Relaxed crystal structures

SrNb2O4 (Pbcm), relaxed in HSE06:
{"group": "Pbcm", "cell": {"a": 5.069, "b": 12.49, "c": 5.854}, "sites": [["Sr", "4d", 0.1998, 0.0036, 0.25], ["Nb", "4c", 0.3453, 0.25, 0], ["Nb", "4d", 0.1573, 0.7473, 0.25], ["O", "4d", 0.4883, 0.6466, 0.25], ["O", "4d", 0.4882, 0.8503, 0.25], ["O", "8e", 0.0093, 0.1449, 0.5042]]}

HfNb3O6 (R-3), relaxed in HSE06:
{"group": "R-3", "cell": {"a": 8.137, "c": 14.504}, "sites": [["Hf", "6c", 0, 0, 0.2754], ["Nb", "18f", 0.209, 0.0208, 0.0772], ["O", "18f", 0.1724, 0.4137, 0.0028], ["O", "18f", 0.1821, 0.2031, 0.1723]]}

ZrNb3O6 (R-3), relaxed in HSE06:
{"group": "R-3", "cell": {"a": 8.151, "c": 14.507}, "sites": [["Zr", "6c", 0, 0, 0.2765], ["Nb", "18f", 0.2087, 0.0212, 0.0774], ["O", "18f", 0.1713, 0.4128, 0.003], ["O", "18f", 0.1823, 0.2032, 0.172]]}

TaNb3O6 (R-3), relaxed in HSE06:
{"group": "R-3", "cell": {"a": 8.049, "c": 14.494}, "sites": [["Ta", "6c", 0, 0, 0.2764], ["Nb", "18f", 0.2067, 0.0193, 0.0768], ["O", "18f", 0.1768, 0.4277, 0.0022], ["O", "18f", 0.1788, 0.2004, 0.1764]]}

Ta5Nb3O12 (R3), relaxed in HSE06:
{"group": "R3", "cell": {"a": 8.046, "c": 14.516}, "sites": [["Ta", "3a", 0, 0, 0.2764], ["Ta", "3a", 0, 0, 0.7235], ["Ta", "9b", 0.2072, 0.02, 0.0755], ["Nb", "9b", 0.7938, 0.9811, 0.9221], ["O", "9b", 0.1749, 0.4285, 0.0024], ["O", "9b", 0.8223, 0.5726, 0.9976], ["O", "9b", 0.1779, 0.2007, 0.1752], ["O", "9b", 0.8183, 0.7977, 0.8216]]}

Ta3NbO6 (P-1), relaxed in HSE06:
{"group": "P-1", "cell": {"a": 6.71, "b": 6.72, "c": 6.697, "alpha": 73.51, "beta": 74.05, "gamma": 73.63}, "sites": [["Ta", "2i", 0.2801, 0.2741, 0.2758], ["Nb", "2i", 0.2829, 0.8892, 0.0583], ["Ta", "2i", 0.0567, 0.2839, 0.8891], ["Ta", "2i", 0.8903, 0.0564, 0.2833], ["O", "2i", 0.1783, 0.2535, 0.5761], ["O", "2i", 0.5758, 0.1786, 0.2587], ["O", "2i", 0.2513, 0.5716, 0.1791], ["O", "2i", 0.3532, 0.2022, 0.9762], ["O", "2i", 0.973, 0.3564, 0.1975], ["O", "2i", 0.1957, 0.9767, 0.3608]]}

PaNb3O6 (R-3), relaxed in r2SCAN:
{"group": "R-3", "cell": {"a": 8.418, "c": 14.688}, "sites": [["Pa", "6c", 0, 0, 0.2778], ["Nb", "18f", 0.2019, 0.0223, 0.0769], ["O", "18f", 0.1637, 0.4023, 0.0047], ["O", "18f", 0.188, 0.2072, 0.1737]]}

Ta5Nb3O12 (R-3), relaxed in HSE06:
{"group": "R-3", "cell": {"a": 8.049, "c": 29.014}, "sites": [["Ta", "6c", 0, 0, 0.1383], ["Ta", "6c", 0, 0, 0.6384], ["Nb", "18f", 0.7937, 0.9816, 0.0384], ["Ta", "18f", 0.793, 0.9794, 0.5383], ["O", "18f", 0.8222, 0.5727, 0.0012], ["O", "18f", 0.8252, 0.5715, 0.5013], ["O", "18f", 0.8191, 0.799, 0.0883], ["O", "18f", 0.8216, 0.7987, 0.5885]]}

Al2Nb6O11 (P-3m1), relaxed in HSE06:
{"group": "P-3m1", "cell": {"a": 5.997, "c": 7.065}, "sites": [["Al", "2d", "1/3", "2/3", 0.4111], ["Nb", "6i", 0.8469, 0.1531, 0.1632], ["O", "3e", 0.5, 0, 0], ["O", "6i", 0.1736, 0.8264, 0.3231], ["O", "2d", "1/3", "2/3", 0.6617]]}

Ta5Nb3O12 (P1), relaxed in HSE06:
{"group": "P1", "cell": {"a": 6.702, "b": 6.72, "c": 6.702, "alpha": 73.48, "beta": 73.96, "gamma": 73.81}, "sites": [["Ta", "1a", 0.2764, 0.2764, 0.2764], ["Ta", "1a", 0.7176, 0.7247, 0.7274], ["Nb", "1a", 0.28, 0.8912, 0.0597], ["Nb", "1a", 0.7139, 0.1122, 0.9439], ["Nb", "1a", 0.0543, 0.2845, 0.8911], ["Ta", "1a", 0.9397, 0.7174, 0.1131], ["Ta", "1a", 0.8866, 0.0585, 0.2859], ["Ta", "1a", 0.1067, 0.9457, 0.7182], ["O", "1a", 0.1756, 0.2518, 0.5754], ["O", "1a", 0.5738, 0.181, 0.2597], ["O", "1a", 0.2481, 0.5741, 0.1803], ["O", "1a", 0.8186, 0.7487, 0.4262], ["O", "1a", 0.4206, 0.8237, 0.7442], ["O", "1a", 0.7418, 0.4295, 0.8222], ["O", "1a", 0.353, 0.1999, 0.9804], ["O", "1a", 0.9696, 0.3569, 0.2027], ["O", "1a", 0.1922, 0.9768, 0.3616], ["O", "1a", 0.6434, 0.7989, 0.0262], ["O", "1a", 0.0221, 0.6482, 0.8043], ["O", "1a", 0.8015, 0.0256, 0.6416]]}

Ta5Nb3O12 (P321), relaxed in HSE06:
{"group": "P321", "cell": {"a": 5.108, "c": 9.997}, "sites": [["Ta", "2d", "1/3", "2/3", 0.222], ["Nb", "3e", 0.3507, 0, 0], ["Ta", "3f", 0.6688, 0, 0.5], ["O", "6g", 0.6881, 0.0301, 0.1311], ["O", "6g", 0.3352, -0.0175, 0.3706]]}
